Relaxed surfaces of Be2Si2As3P (C2)

Miller indices refer to the conventional cell with roughly a = 11.8 Å, b = 5.3 Å, c = 5.3 Å, beta = 116.4°. A slab's termination, or an adsorbate's site, needn't be the most stable one. Unless it was free, the lattice is the bulk crystal's, which may come from another functional.

A (11-1) slab (9 As, 6 Be, 3 P and 6 Si atoms), relaxed in r2SCAN with the first 8 atoms held:
24
Lattice="6.4489 0 0 -2.1362 6.0946 0 0 0 23.3392" pbc="T T F"
As 1.624 2.307 10.673
Be 3.749 3.088 10.733
Si -0.593 6.043 10.732
P 3.72 5.27 10.776
As 4.771 2.203 12.53
Be 2.695 6.048 12.539
Si 0.528 3.008 12.643
As 0.557 5.361 12.666
P 1.485 2.279 6.825
As 3.667 5.392 6.85
Be 1.356 0.248 7.397
Si 3.355 3.138 7.416
Be 0.612 3.002 8.738
As 0.498 5.241 8.798
As 4.918 2.31 8.902
Si 2.703 6.054 8.89
As 3.823 5.355 14.414
P 1.567 2.214 14.504
Si 3.7 3.003 14.495
Be 1.652 0.029 14.553
Si 4.415 0.1 15.922
Be 0.286 3.211 15.876
As 4.734 2.335 16.496
As 0.35 5.299 16.603

A (30-1) slab (18 As, 12 Be, 6 P and 12 Si atoms), relaxed in r2SCAN:
48
Lattice="5.283 0 0 0 14.9217 0 0 0 23.3225" pbc="T T F"
As 1.291 3.688 6.745
As 1.294 7.428 6.815
As 1.307 11.253 6.811
P 1.383 0.012 6.888
Be 2.36 1.819 7.392
Be 2.403 13.162 7.386
Si 2.408 5.478 7.466
Si 2.417 9.34 7.461
Si 0.209 0.028 8.732
As 4.108 1.954 8.768
Be 0.135 3.791 8.796
Be 0.049 7.387 8.84
P 4.144 5.577 8.89
Si 0.142 11.241 8.879
As 4.01 13.1 8.869
As 4.126 9.264 8.973
As 1.433 7.514 10.625
As 1.355 3.722 10.724
Si 2.792 5.592 10.733
P 1.494 11.204 10.717
Be 2.718 13.022 10.744
Si 2.807 1.846 10.755
Be 2.688 9.387 10.755
As 1.412 14.868 10.786
As 4.054 13.122 12.537
Be 0.076 0.046 12.579
P 4.135 1.865 12.606
Be 0.047 3.682 12.568
Si 0.151 7.477 12.59
As 3.996 9.346 12.599
Si 0.166 11.223 12.568
As 4.074 5.555 12.697
As 1.484 3.805 14.349
Si 2.784 1.828 14.443
P 1.502 7.492 14.433
Be 2.69 5.682 14.483
Be 2.776 9.278 14.526
As 1.369 14.89 14.453
As 1.466 11.115 14.555
Si 2.851 13.04 14.59
Si 5.059 3.729 15.862
Si 5.05 7.59 15.857
Be 5.001 11.25 15.931
Be 5.045 14.828 15.937
P 4.025 13.057 16.434
As 3.948 1.815 16.511
As 3.935 5.64 16.508
As 3.933 9.381 16.578

A (11-1) slab (9 As, 6 Be, 3 P and 6 Si atoms), relaxed in r2SCAN with the first 8 atoms held:
24
Lattice="6.4489 0 0 -2.1362 6.0946 0 0 0 23.3253" pbc="T T F"
Be 0.546 3.001 10.682
As 0.486 5.252 10.673
As 4.858 2.315 10.809
Si 2.692 6.057 10.786
As 1.624 2.307 12.549
Be 3.749 3.088 12.609
Si -0.593 6.043 12.609
P 3.72 5.27 12.652
As 0.458 5.407 6.749
As 4.734 2.284 6.85
Be 4.513 0.124 7.426
Si 0.3 3.293 7.476
Si 3.713 2.992 8.845
As 3.805 5.348 8.834
Be -0.505 6.072 8.791
P 1.596 2.173 8.897
As 4.797 2.155 14.439
Si 0.526 3.015 14.532
As 0.57 5.36 14.544
Be 2.732 5.982 14.483
Be 1.29 0.189 15.947
Si 3.459 3.31 15.929
P 1.522 2.302 16.404
As 3.648 5.448 16.592

A (101) slab (18 As, 12 Be, 6 P and 12 Si atoms), relaxed in r2SCAN:
48
Lattice="5.283 0 0 0 14.8897 0 0 0 23.3413" pbc="T T F"
As 1.47 0.041 6.72
As 1.355 3.779 6.794
As 1.404 7.431 6.823
P 1.408 11.216 6.887
Be 0.353 1.882 7.355
Si 0.363 13.126 7.419
Be 0.245 5.568 7.453
Si 0.362 9.382 7.5
As 3.906 1.805 8.749
Si 2.578 3.775 8.742
Be 2.514 0.024 8.847
Si 2.641 7.385 8.848
Be 2.59 11.182 8.805
P 3.977 5.577 8.891
As 3.83 13.061 8.878
As 3.894 9.385 8.977
P 1.341 0.034 10.708
Si 5.259 1.866 10.701
Be 5.207 5.581 10.71
As 1.214 7.456 10.741
As 1.291 11.127 10.659
As 1.315 3.801 10.767
Be 5.233 9.323 10.844
Si 0 13.094 10.763
Be 2.591 0.019 12.497
As 3.855 1.887 12.601
Be 2.566 3.761 12.632
As 3.957 5.541 12.575
Si 2.618 7.476 12.641
P 3.983 9.309 12.634
Si 2.641 11.138 12.578
As 3.932 13.105 12.682
As 1.252 14.848 14.364
Si 5.282 1.957 14.493
P 1.336 3.765 14.45
Be 5.155 9.318 14.494
As 1.189 11.171 14.463
Be 5.232 13.05 14.537
Si 5.219 5.568 14.6
As 1.265 7.537 14.593
Si 3.004 14.85 15.841
Be 2.887 3.774 15.888
Si 3.005 11.106 15.923
Be 2.995 7.46 15.986
As 4.046 1.912 16.519
As 3.997 5.564 16.547
P 4.049 13.016 16.454
As 4.111 9.302 16.621

A (210) slab (18 As, 12 Be, 6 P and 12 Si atoms), relaxed in r2SCAN with the first 16 atoms held:
48
Lattice="5.2757 0 0 0.0226 14.9161 0 0 0 23.3054" pbc="T T F"
As 0.091 0.98 10.728
Be 1.359 2.839 10.676
As 5.276 4.65 10.669
As 5.185 8.438 10.727
Si 1.297 10.339 10.736
Be 1.29 13.98 10.722
Si 1.353 6.583 10.764
P 5.287 12.212 10.772
Be 4.008 12.168 12.54
As 2.649 13.98 12.533
Si 3.979 0.996 12.628
As 2.536 2.851 12.591
Si 3.923 4.752 12.601
P 2.638 6.625 12.636
Be 3.917 8.393 12.586
As 2.74 10.309 12.592
As 5.173 0.97 6.831
As 5.146 4.726 6.782
P 5.165 8.487 6.846
As 5.198 12.137 6.788
Si 0.908 6.717 7.442
Be 0.965 10.276 7.373
Be 1.002 13.955 7.371
Si 1.027 2.867 7.508
Be 3.933 4.666 8.831
Be 4.036 8.433 8.766
As 2.673 10.238 8.794
Si 4.081 12.153 8.798
Si 3.927 0.975 8.853
P 2.703 2.901 8.937
As 2.755 6.57 8.852
As 2.586 13.996 8.866
Be 1.371 6.569 14.432
As 0.072 8.383 14.372
P 0.011 1.034 14.503
Be 1.295 2.786 14.507
As 0.102 4.714 14.471
Si 1.348 10.373 14.497
As 5.207 12.224 14.462
Si 1.385 14.095 14.567
Be 3.653 0.967 15.893
Si 3.56 4.638 15.921
Si 3.608 8.475 15.855
Be 3.587 12.202 15.936
P 2.56 10.334 16.402
As 2.485 2.78 16.535
As 2.57 14.068 16.536
As 2.464 6.599 16.554

A (001) slab (18 As, 12 Be, 6 P and 12 Si atoms), relaxed in r2SCAN with the first 22 atoms held:
48
Lattice="6.4489 0 0 -2.121 9.639 0 0 0 28.685" pbc="T T F"
As 3.788 2.685 11.661
As -0.497 7.505 11.661
Be -0.536 3.133 12.304
Be 1.628 7.952 12.304
As 0.486 1.182 12.755
As 2.65 6.001 12.755
Si 2.692 1.604 13.45
Si 4.856 6.423 13.45
P -0.565 4.48 14.021
P 1.599 9.299 14.021
Si 5.856 0.183 14.592
Si 1.571 5.002 14.592
As 2.721 3.073 15.287
As -1.564 7.893 15.287
Be 4.859 3.606 15.739
Be 0.574 8.425 15.739
As 5.936 1.721 16.381
As 1.651 6.54 16.381
Be 1.612 2.168 17.024
Be 3.776 6.987 17.024
As 2.635 0.217 17.476
As 4.798 5.036 17.476
As 3.617 8.916 7.098
As 4.952 1.551 7.841
As 0.45 6.91 7.886
Be -0.833 8.708 8.014
Si 2.62 7.456 8.73
Si 0.302 2.293 9.117
P 3.673 5.48 9.147
P 1.695 0.624 9.355
Si -0.7 6.05 9.749
Si 3.821 1.093 9.94
As 0.531 4.12 10.498
As 2.739 8.802 10.649
Be 2.745 4.62 10.926
Be -1.597 9.356 11.073
Si 4.831 0.673 18.204
Si 0.514 5.49 18.198
P 1.598 3.556 18.704
P 3.813 8.34 18.784
Si 3.581 4.473 19.397
Si -0.463 8.817 19.392
Be 2.779 6.77 19.813
As 4.842 2.393 20.038
Be 0.637 2.313 20.135
As 0.578 6.789 20.152
Be 3.232 1.344 20.92
As 1.361 0.549 21.308

A (20-1) slab (18 As, 12 Be, 6 P and 12 Si atoms), relaxed in r2SCAN with the first 20 atoms held:
48
Lattice="6.4581 0 0 -2.1364 9.6418 0 0 0 28.583" pbc="T T F"
P 3.708 2.563 11.653
P -0.589 7.384 11.653
Be 1.64 2.156 12.218
Be 3.8 6.977 12.218
As 0.543 4.051 12.745
As 2.704 8.871 12.745
Si 4.791 3.559 13.384
Si 0.494 8.38 13.384
As 1.606 0.77 14.009
As 3.767 5.591 14.009
Si 5.865 0.183 14.634
Si 1.567 5.004 14.634
As 4.761 2.16 15.273
As 0.464 6.981 15.273
Be 2.618 1.718 15.8
Be 4.778 6.539 15.8
P 1.544 3.533 16.365
P 3.705 8.354 16.365
Be -0.524 3.126 16.93
Be 1.636 7.947 16.93
P 1.777 5.887 7.193
As 2.55 3.696 7.836
Be -0.17 6.176 7.948
As -1.522 7.932 7.891
Si 2.768 7.314 8.682
Si 0.76 2.853 9.078
As 1.692 9.424 9.081
As -0.652 4.61 9.367
Si -0.433 8.763 9.799
Si 3.62 4.095 10.002
As 0.508 1.085 10.512
As 2.623 6.069 10.659
Be 4.737 0.692 10.985
Be 0.503 5.611 11.152
As 2.684 0.184 17.379
As 4.831 5.044 17.494
Si 2.631 4.495 18.128
Si -1.618 9.321 18.11
As 5.889 1.701 18.679
As 1.53 6.542 18.778
Si 3.818 0.731 19.361
Si -0.706 6.027 19.445
Be 2.574 8.174 19.858
As 2.623 2.842 19.996
As -1.675 8.111 20.123
Be 0.388 3.007 20.183
Be 4.277 3.878 20.832
P -0.417 4.678 21.237

A (110) slab (18 As, 12 Be, 6 P and 12 Si atoms), relaxed in r2SCAN with the first 22 atoms held:
48
Lattice="6.4489 0 0 -2.1515 9.6366 0 0 0 28.6578" pbc="T T F"
P 2.741 1.666 11.15
P 4.89 6.484 11.15
Be -0.533 4.627 11.662
Be 1.615 9.445 11.662
As 5.904 0.144 12.274
As 1.604 4.962 12.274
Be 2.713 3.079 12.813
Be -1.588 7.897 12.813
As 4.838 3.619 13.38
As 0.538 8.437 13.38
Si 5.933 1.65 14.082
Si 1.633 6.468 14.082
As 1.691 2.246 14.634
As 3.839 7.064 14.634
Si 2.769 0.246 15.245
Si 4.918 5.064 15.245
P 4.905 0.701 15.872
P 0.605 5.519 15.872
Be 1.631 3.662 16.384
Be 3.779 8.48 16.384
As 3.768 3.997 16.996
As -0.533 8.815 16.996
As -0.316 6.193 7.297
Be 4.317 5.31 7.72
Be 0.469 4.449 8.435
As -1.612 9.55 8.543
As 2.702 4.31 8.65
Be 4.773 0.01 8.783
Si 3.877 2.191 9.28
Si -0.66 7.473 9.275
As -0.506 3.179 9.939
As 1.595 8.013 9.855
Si 0.646 1.195 10.502
Si 2.768 6.003 10.497
Be 0.577 6.954 17.49
Be 4.834 2.048 17.643
As 2.671 7.532 17.985
As 0.595 2.556 18.143
Si 3.659 5.579 18.715
Si 1.795 0.611 18.916
As -0.608 6.089 19.333
As 3.94 1.265 19.598
Si 0.83 4.356 19.554
Si 2.89 8.811 19.94
P 2.56 5.141 20.689
Be -0.134 7.703 20.697
P -1.454 9.366 20.659
As 1.899 7.313 21.541
